Relaxed structures from a DFT study of Sn on Si's site at the stacking fault on (110) in WSi2 (I4/mmm)

They can include metastable forms and reference structures, such as a clean host or a free molecule. Learned potentials proposed many of the starting structures, and made any amorphous part.

A guest at one site (Si87SnW44), relaxed in r2SCAN:
132
Lattice="9.0289 0 0 4.4602 7.8503 0 -2.2572 0 24.9182" pbc="T T T"
Si 1.114 0.65 1.164
Si 5.628 0.65 1.164
W 3.372 1.964 1.165
W 7.887 1.964 1.165
Si 5.63 3.278 1.164
Si 10.145 3.278 1.164
Si 3.344 4.575 1.164
Si 7.858 4.575 1.164
W 5.602 5.889 1.165
W 10.117 5.889 1.165
Si 7.86 7.203 1.164
Si 12.375 7.203 1.164
W 0 0.003 3.431
W 4.515 0.004 3.429
Si 2.259 1.318 3.427
Si 6.774 1.318 3.428
Si 4.486 2.613 3.428
Si 9 2.613 3.429
W 2.231 3.928 3.431
W 6.745 3.928 3.43
Si 4.489 5.243 3.427
Si 9.004 5.243 3.428
Si 6.716 6.538 3.428
Si 11.23 6.539 3.429
Si 1.111 0.651 5.691
Si 5.627 0.652 5.689
W 3.374 1.966 5.698
W 7.887 1.968 5.701
Si 5.635 3.283 5.691
Si 10.149 3.284 5.692
Si 3.341 4.577 5.692
Si 7.857 4.576 5.692
W 5.603 5.891 5.696
W 10.117 5.895 5.698
Si 7.865 7.208 5.691
Si 12.379 7.208 5.694
Si 6.707 6.54 7.947
W 0.002 0.003 7.963
W 4.515 0.004 7.963
Si 2.257 1.319 7.955
Si 6.776 1.316 7.962
Si 4.49 2.622 7.95
Si 9.003 2.617 7.959
W 2.231 3.935 7.957
W 6.746 3.932 7.967
Si 4.491 5.244 7.962
Si 9.007 5.239 7.957
Si 11.232 6.545 7.96
Si 1.14 0.656 10.234
Si 5.661 0.653 10.236
W 3.371 2.007 10.175
W 7.892 1.96 10.206
Si 1.092 3.288 10.221
Si 5.609 3.287 10.225
Si 3.371 4.585 10.216
Si 7.895 4.556 10.228
W 5.602 5.895 10.233
W 10.127 5.889 10.215
Si 3.325 7.209 10.224
Si 7.838 7.156 10.15
Sn 3.408 0.635 12.48
Si 7.903 0.665 12.471
W 1.054 1.997 12.478
W 5.698 1.991 12.477
Si 3.334 3.342 12.456
Si 7.877 3.269 12.468
Si 5.643 4.56 12.471
Si 10.122 4.568 12.47
W 7.871 5.813 12.47
W 3.345 5.887 12.481
Si 5.518 7.18 12.488
Si 10.171 7.153 12.474
Si 2.221 2.609 14.747
W 4.482 3.92 14.734
Si 6.745 5.226 14.749
Si 8.969 6.527 14.748
Si -0.008 1.31 14.754
Si 4.547 1.324 14.817
Si 6.752 2.614 14.751
W 9.004 3.923 14.761
Si 2.228 5.23 14.756
Si 4.45 6.529 14.765
W 6.682 7.827 14.803
W 11.23 7.843 14.754
Si -1.147 0.642 17.025
Si 3.364 0.642 17.038
W 1.114 1.958 17.018
W 5.633 1.964 17.024
Si 3.373 3.277 17.021
Si 7.892 3.277 17.024
Si 1.08 4.566 17.022
Si 5.596 4.568 17.022
W 3.34 5.878 17.021
W 7.856 5.884 17.018
Si 5.595 7.195 17.034
Si 10.12 7.196 17.023
Si 0.001 1.313 19.289
Si 4.515 1.313 19.292
Si 2.226 2.608 19.289
Si 6.744 2.61 19.295
W 4.486 3.922 19.287
W 9.001 3.923 19.289
Si 2.229 5.236 19.289
Si 6.745 5.237 19.288
Si 4.455 6.531 19.292
Si 8.971 6.532 19.289
W 6.715 7.847 19.29
W 11.23 7.848 19.287
Si -1.144 0.647 21.554
Si 3.37 0.647 21.555
W 1.114 1.961 21.553
W 5.629 1.961 21.554
Si 3.372 3.276 21.554
Si 7.887 3.276 21.555
Si 1.086 4.572 21.554
Si 5.6 4.572 21.553
W 3.344 5.886 21.554
W 7.858 5.887 21.553
Si 5.602 7.201 21.555
Si 10.117 7.201 21.554
W 2.257 0 23.818
W 6.771 0 23.818
Si 0.001 1.314 23.818
Si 4.515 1.314 23.819
Si 2.228 2.611 23.818
Si 6.743 2.611 23.818
W 4.487 3.925 23.818
W 9.001 3.925 23.818
Si 2.231 5.239 23.818
Si 6.745 5.24 23.818
Si 4.458 6.536 23.818
Si 8.973 6.536 23.818

A guest at one site (Si87SnW44), relaxed in r2SCAN:
132
Lattice="9.0289 0 0 4.4602 7.8503 0 -2.2572 0 24.9182" pbc="T T T"
Si 7.862 4.574 1.149
Si 1.112 0.646 1.153
Si 5.628 0.647 1.155
W 3.371 1.961 1.153
W 7.886 1.962 1.156
Si 5.631 3.276 1.153
Si 10.145 3.276 1.156
Si 3.343 4.573 1.155
W 5.603 5.886 1.156
W 10.117 5.887 1.154
Si 7.861 7.201 1.156
Si 12.374 7.2 1.156
Si 2.252 1.309 3.413
Si 6.776 1.31 3.423
Si 4.483 2.608 3.408
Si 9.001 2.609 3.422
W 2.23 3.926 3.423
W 6.752 3.928 3.416
Si 4.488 5.242 3.423
Si 9.007 5.241 3.423
Si 6.716 6.536 3.422
Si 11.229 6.534 3.425
W 4.458 7.848 3.421
W 8.976 7.848 3.423
W 3.341 1.943 5.643
Si 5.665 3.296 5.62
Si 1.109 0.644 5.686
Si 5.622 0.643 5.696
W 7.887 1.96 5.7
Si 10.143 3.278 5.692
Si 3.336 4.569 5.696
Si 7.868 4.577 5.7
W 5.602 5.887 5.701
W 10.123 5.891 5.695
Si 7.861 7.198 5.692
Si 12.379 7.203 5.688
W 0.013 0.007 7.98
Si 2.228 1.293 7.977
Si 6.844 1.269 7.976
Sn 4.527 2.633 7.975
Si 9.002 2.627 7.976
W 2.176 3.955 7.984
W 6.813 3.967 7.982
Si 9.008 5.239 7.976
Si 4.488 5.315 7.977
Si 6.729 6.532 7.978
Si 11.229 6.535 7.977
W 8.973 7.784 7.986
W 7.884 1.959 10.247
Si 7.9 4.575 10.246
Si 1.132 0.645 10.261
Si 5.65 0.646 10.255
W 3.344 1.945 10.31
Si 1.084 3.277 10.259
Si 5.642 3.303 10.339
Si 3.364 4.572 10.252
W 5.596 5.89 10.251
W 10.125 5.89 10.254
Si 3.321 7.201 10.26
Si 7.829 7.2 10.255
Si 3.399 0.636 12.497
Si 7.909 0.647 12.487
W 1.1 1.965 12.498
W 5.63 1.958 12.5
Si 3.335 3.286 12.49
Si 7.862 3.278 12.485
Si 5.625 4.585 12.509
Si 10.139 4.571 12.485
W 3.342 5.888 12.494
W 7.857 5.882 12.487
Si 5.57 7.207 12.482
Si 10.09 7.203 12.483
W 2.256 0 14.739
Si -0.001 1.312 14.747
Si 2.224 2.613 14.747
Si 6.741 2.613 14.749
W 4.485 3.925 14.741
W 9 3.927 14.744
Si 2.229 5.238 14.747
Si 4.455 6.54 14.747
Si 8.971 6.537 14.746
W 11.23 7.849 14.742
Si 4.514 1.313 14.75
Si 6.748 5.238 14.751
Si -1.149 0.646 17.013
Si 3.366 0.646 17.014
W 1.113 1.961 17.006
W 5.627 1.963 17.007
Si 3.374 3.278 17.015
Si 7.889 3.278 17.014
Si 1.082 4.571 17.013
Si 5.596 4.572 17.014
W 3.343 5.887 17.006
W 7.857 5.888 17.007
Si 5.604 7.203 17.015
Si 10.119 7.204 17.013
W 2.256 0 19.276
W 6.77 -0.001 19.275
Si 0.001 1.314 19.278
Si 4.515 1.314 19.278
Si 2.227 2.61 19.279
Si 6.741 2.61 19.279
W 4.486 3.924 19.276
W 9 3.925 19.276
Si 2.231 5.24 19.278
Si 6.745 5.24 19.278
Si 4.457 6.535 19.278
Si 8.971 6.535 19.279
Si -1.144 0.648 21.543
Si 3.37 0.648 21.544
W 1.114 1.962 21.542
W 5.629 1.962 21.542
Si 3.372 3.276 21.543
Si 7.887 3.276 21.543
Si 1.086 4.573 21.543
Si 5.601 4.573 21.543
W 3.344 5.887 21.542
W 7.859 5.887 21.542
Si 5.603 7.202 21.543
Si 10.117 7.201 21.543
W 2.257 0 23.808
Si 0 1.313 23.807
Si 4.515 1.314 23.809
Si 2.228 2.61 23.807
Si 6.743 2.61 23.808
W 4.487 3.925 23.807
W 9.002 3.924 23.808
Si 2.231 5.239 23.809
Si 6.746 5.239 23.808
Si 4.459 6.535 23.808
Si 8.973 6.535 23.808
W 11.231 7.849 23.807

A guest at one site (Si87SnW44), relaxed in r2SCAN:
132
Lattice="9.0289 0 0 4.4602 7.8503 0 -2.2572 0 24.9182" pbc="T T T"
Si 1.11 0.646 1.139
W 3.378 1.966 1.146
Si 12.367 7.197 1.144
Si 5.629 0.648 1.153
W 7.885 1.964 1.153
Si 5.633 3.278 1.154
Si 10.142 3.279 1.154
Si 3.344 4.574 1.153
Si 7.856 4.572 1.156
W 5.603 5.885 1.153
W 10.113 5.885 1.151
Si 7.861 7.198 1.154
Si 2.29 1.332 3.354
Si 6.767 1.315 3.424
Si 4.496 2.617 3.431
Si 8.994 2.607 3.428
W 2.228 3.925 3.429
W 6.75 3.928 3.422
Si 4.486 5.234 3.424
Si 9.003 5.239 3.42
Si 6.71 6.531 3.428
Si 11.226 6.533 3.418
W 4.428 7.831 3.371
W 8.974 7.848 3.429
Sn 1.149 0.669 5.709
Si 5.628 0.663 5.707
W 3.438 2.001 5.716
W 7.831 1.994 5.715
Si 5.635 3.279 5.707
Si 10.146 3.358 5.708
Si 3.356 4.565 5.708
Si 7.852 4.569 5.707
W 5.601 5.823 5.716
W 10.13 5.895 5.716
Si 7.931 7.162 5.708
Si 12.344 7.183 5.707
Si 6.767 1.312 7.992
Si 4.497 2.619 7.988
Si 8.994 2.609 7.99
W 2.228 3.923 7.999
W 6.75 3.927 8.004
Si 4.486 5.232 7.995
Si 9.004 5.236 7.995
Si 6.711 6.532 7.989
Si 11.226 6.534 7.998
W 8.973 7.847 7.996
Si 2.292 1.329 8.06
W 4.428 7.831 8.061
Si 1.141 0.642 10.273
Si 5.655 0.646 10.258
W 3.38 1.966 10.261
W 7.883 1.964 10.256
Si 1.084 3.28 10.256
Si 5.607 3.28 10.256
Si 3.373 4.571 10.259
Si 7.884 4.571 10.254
W 5.606 5.885 10.256
W 10.112 5.885 10.254
Si 3.305 7.202 10.263
Si 7.836 7.2 10.256
Si 3.399 0.645 12.483
Si 7.912 0.647 12.482
W 1.115 1.962 12.485
W 5.628 1.962 12.488
Si 3.345 3.281 12.485
Si 7.859 3.28 12.479
Si 5.629 4.571 12.48
Si 10.142 4.571 12.482
W 3.343 5.888 12.485
W 7.859 5.887 12.488
Si 5.576 7.201 12.484
Si 10.088 7.204 12.482
W 2.257 0.001 14.734
W 6.772 0 14.734
Si 0.001 1.313 14.741
Si 4.516 1.313 14.741
Si 2.227 2.613 14.742
Si 6.742 2.613 14.741
W 4.487 3.926 14.734
W 9.001 3.925 14.734
Si 2.231 5.238 14.742
Si 6.746 5.238 14.741
Si 4.457 6.538 14.742
Si 8.971 6.538 14.742
Si -1.147 0.647 17.008
Si 3.367 0.647 17.008
W 1.114 1.962 17.001
W 5.628 1.963 17
Si 3.375 3.279 17.007
Si 7.89 3.279 17.007
Si 1.083 4.572 17.008
Si 5.597 4.572 17.008
W 3.344 5.887 17.001
W 7.858 5.888 17
Si 5.605 7.204 17.008
Si 10.12 7.204 17.007
W 2.256 0 19.27
W 6.771 0 19.27
Si 0.001 1.315 19.272
Si 4.516 1.315 19.272
Si 2.227 2.61 19.273
Si 6.742 2.61 19.273
W 4.486 3.925 19.27
W 9.001 3.925 19.27
Si 2.231 5.24 19.272
Si 6.746 5.24 19.272
Si 4.457 6.535 19.273
Si 8.972 6.535 19.273
Si -1.144 0.648 21.538
Si 3.371 0.648 21.539
W 1.115 1.963 21.536
W 5.629 1.962 21.537
Si 3.373 3.277 21.538
Si 7.887 3.277 21.539
Si 1.086 4.574 21.539
Si 5.601 4.573 21.538
W 3.344 5.888 21.537
W 7.858 5.887 21.536
Si 5.603 7.202 21.539
Si 10.117 7.202 21.537
W 2.256 0 23.804
Si 0.001 1.314 23.802
Si 4.515 1.314 23.805
Si 2.231 2.612 23.798
Si 6.742 2.611 23.804
W 4.487 3.925 23.802
W 9.001 3.924 23.804
Si 2.231 5.239 23.805
Si 6.744 5.238 23.805
Si 4.458 6.535 23.804
Si 8.971 6.535 23.801
W 11.23 7.849 23.801

A guest at one site (Si87SnW44), relaxed in r2SCAN:
132
Lattice="9.0289 0 0 4.4602 7.8503 0 -2.2572 0 24.9182" pbc="T T T"
Sn 1.15 0.669 1.168
Si 5.63 0.664 1.167
W 3.437 2 1.168
W 7.83 1.995 1.169
Si 5.632 3.278 1.167
Si 10.142 3.356 1.167
Si 3.359 4.567 1.167
Si 7.855 4.571 1.167
W 5.603 5.823 1.168
W 10.129 5.895 1.168
Si 7.928 7.16 1.167
Si 12.34 7.182 1.167
Si 4.497 2.617 3.446
Si 8.994 2.608 3.448
Si 6.71 6.532 3.448
Si 2.291 1.333 3.521
Si 6.767 1.315 3.452
W 2.228 3.926 3.452
W 6.75 3.928 3.459
Si 4.486 5.235 3.452
Si 9.004 5.24 3.455
Si 11.227 6.534 3.458
W 4.429 7.832 3.51
W 8.974 7.848 3.452
Si 1.107 0.644 5.736
Si 5.626 0.646 5.722
W 3.378 1.966 5.737
W 7.886 1.964 5.731
Si 5.636 3.28 5.721
Si 10.146 3.281 5.721
Si 3.341 4.572 5.722
Si 7.854 4.57 5.719
W 5.604 5.886 5.731
W 10.113 5.885 5.733
Si 7.865 7.2 5.721
Si 12.37 7.199 5.731
W 4.513 -0.001 7.998
Si 2.26 1.312 7.993
Si 6.774 1.312 7.989
Si 4.488 2.613 7.996
Si 8.999 2.612 7.99
W 2.23 3.923 7.998
W 6.744 3.924 8
Si 4.489 5.237 7.989
Si 9.002 5.236 7.99
Si 6.715 6.536 7.99
Si 11.227 6.536 7.993
W 4.458 7.848 8.001
Si 5.656 0.645 10.25
W 3.372 1.962 10.247
W 7.887 1.962 10.246
Si 1.088 3.278 10.25
W 5.602 5.887 10.247
W 10.116 5.887 10.247
Si 7.832 7.203 10.25
Si 1.141 0.645 10.251
Si 5.603 3.279 10.25
Si 3.371 4.57 10.25
Si 7.886 4.57 10.25
Si 3.317 7.203 10.251
Si 3.398 0.646 12.473
Si 7.912 0.646 12.473
W 1.114 1.962 12.477
W 5.628 1.962 12.477
Si 3.344 3.279 12.472
Si 7.859 3.279 12.472
Si 5.628 4.571 12.473
Si 10.142 4.571 12.473
W 3.344 5.887 12.477
W 7.858 5.887 12.477
Si 5.574 7.204 12.472
Si 10.089 7.204 12.472
W 2.257 0 14.724
W 6.771 0 14.724
Si 0.001 1.312 14.732
Si 4.516 1.312 14.732
Si 2.227 2.613 14.732
Si 6.741 2.613 14.732
W 4.487 3.926 14.724
W 9.001 3.925 14.724
Si 2.231 5.237 14.732
Si 6.746 5.237 14.732
Si 4.457 6.538 14.732
Si 8.971 6.538 14.732
Si -1.147 0.646 16.998
Si 3.367 0.646 16.998
W 1.114 1.962 16.99
W 5.628 1.962 16.991
Si 3.376 3.279 16.997
Si 7.89 3.278 16.998
Si 1.083 4.571 16.998
Si 5.597 4.571 16.998
W 3.344 5.887 16.99
W 7.858 5.887 16.99
Si 5.605 7.204 16.998
Si 10.119 7.203 16.997
W 2.256 0 19.261
Si 0.002 1.315 19.261
Si 4.516 1.315 19.264
Si 2.23 2.612 19.258
Si 6.741 2.611 19.264
W 4.487 3.925 19.259
W 9.001 3.924 19.261
Si 2.232 5.24 19.264
Si 6.745 5.239 19.264
Si 4.457 6.534 19.264
Si 8.97 6.534 19.261
W 11.23 7.849 19.258
Si -1.147 0.647 21.517
Si 3.372 0.648 21.531
W 1.121 1.966 21.522
W 5.628 1.964 21.528
Si 3.376 3.279 21.532
Si 7.885 3.28 21.532
Si 1.087 4.574 21.531
Si 5.599 4.573 21.534
W 3.346 5.886 21.528
W 7.856 5.886 21.527
Si 5.604 7.198 21.532
Si 10.11 7.197 21.522
Si 0.032 1.332 23.732
W 11.2 7.832 23.745
Si 4.509 1.314 23.802
Si 2.24 2.617 23.807
Si 6.738 2.608 23.805
W 4.492 3.928 23.797
W 9 3.926 23.804
Si 2.228 5.234 23.802
Si 6.745 5.239 23.798
Si 4.454 6.532 23.805
Si 8.97 6.534 23.795
W 6.717 7.848 23.804

A guest at one site (Si87SnW44), relaxed in r2SCAN:
132
Lattice="9.0289 0 0 4.4602 7.8503 0 -2.2572 0 24.9182" pbc="T T T"
Si 1.11 0.647 1.187
Si 5.623 0.645 1.177
W 3.34 1.945 1.239
W 7.886 1.961 1.18
Si 10.138 3.277 1.181
Si 3.338 4.571 1.177
Si 7.87 4.58 1.175
W 5.6 5.889 1.18
W 10.121 5.891 1.187
Si 7.857 7.197 1.181
Si 12.374 7.202 1.185
Si 5.661 3.295 1.251
Si 11.228 6.535 3.45
Si 2.251 1.31 3.461
Si 6.775 1.311 3.451
Si 4.482 2.608 3.467
Si 9 2.61 3.453
W 2.229 3.927 3.457
W 6.75 3.929 3.463
Si 4.486 5.243 3.451
Si 9.006 5.242 3.451
Si 6.715 6.536 3.453
W 4.456 7.848 3.458
W 8.975 7.849 3.457
Si 1.109 0.645 5.722
Si 5.625 0.645 5.719
W 3.371 1.962 5.729
W 7.886 1.963 5.727
Si 5.634 3.278 5.721
Si 10.148 3.278 5.718
Si 3.34 4.571 5.719
Si 7.858 4.573 5.725
W 5.602 5.887 5.727
W 10.117 5.888 5.729
Si 7.864 7.203 5.718
Si 12.377 7.203 5.719
Si 2.258 1.311 7.987
Si 6.773 1.311 7.986
Si 4.485 2.612 7.986
Si 8.999 2.612 7.986
W 2.229 3.923 7.994
W 6.744 3.924 7.995
Si 4.489 5.236 7.986
Si 9.004 5.237 7.986
Si 6.715 6.537 7.986
Si 11.229 6.537 7.986
W 4.459 7.849 7.994
W 8.973 7.849 7.994
Si 1.141 0.645 10.246
Si 5.656 0.645 10.245
W 3.372 1.962 10.241
W 7.887 1.962 10.241
Si 1.088 3.278 10.245
Si 5.602 3.278 10.245
Si 3.371 4.57 10.245
Si 7.886 4.57 10.246
W 5.602 5.887 10.241
W 10.117 5.887 10.242
Si 3.318 7.203 10.245
Si 7.832 7.203 10.245
Si 3.398 0.645 12.468
Si 7.912 0.645 12.468
W 1.114 1.962 12.472
W 5.628 1.962 12.472
Si 3.345 3.279 12.467
Si 7.859 3.278 12.467
Si 5.628 4.571 12.468
Si 10.143 4.571 12.468
W 3.344 5.887 12.472
W 7.858 5.887 12.471
Si 5.575 7.204 12.467
Si 10.089 7.204 12.467
W 2.257 0 14.719
W 6.771 0 14.719
Si 0.001 1.312 14.726
Si 4.516 1.312 14.727
Si 2.227 2.613 14.727
Si 6.741 2.613 14.727
W 4.487 3.925 14.718
W 9.002 3.925 14.719
Si 2.231 5.237 14.727
Si 6.747 5.238 14.726
Si 4.457 6.538 14.727
Si 8.972 6.538 14.727
Si -1.149 0.645 16.991
Si 3.367 0.645 16.994
W 1.113 1.961 16.983
W 5.628 1.962 16.986
Si 3.376 3.279 16.991
Si 7.89 3.278 16.995
Si 1.082 4.572 16.994
Si 5.6 4.573 16.988
W 3.344 5.887 16.986
W 7.859 5.887 16.984
Si 5.606 7.204 16.995
Si 10.119 7.203 16.994
Si 2.224 2.608 19.247
W 4.493 3.928 19.25
Si -0.006 1.31 19.251
Si 4.517 1.311 19.261
Si 6.743 2.61 19.261
W 9 3.927 19.256
Si 2.229 5.243 19.261
Si 6.749 5.241 19.261
Si 4.458 6.536 19.261
Si 8.971 6.534 19.264
W 6.718 7.848 19.256
W 11.228 7.848 19.255
Si -1.146 0.647 21.525
Si 3.366 0.645 21.535
W 1.084 1.944 21.474
W 5.629 1.961 21.532
Si 3.404 3.295 21.462
Si 7.882 3.277 21.532
Si 1.081 4.571 21.536
Si 5.613 4.58 21.538
W 3.343 5.888 21.533
W 7.865 5.891 21.526
Si 5.6 7.197 21.532
Si 10.117 7.202 21.528
W 6.784 0.008 23.816
Si -0.034 1.294 23.816
Si 4.583 1.273 23.815
Sn 2.265 2.632 23.815
Si 6.745 2.627 23.815
W 4.552 3.963 23.816
W 8.945 3.958 23.816
Si 6.747 5.241 23.816
Si 2.228 5.319 23.816
Si 4.473 6.53 23.815
Si 8.969 6.534 23.815
W 6.717 7.786 23.815
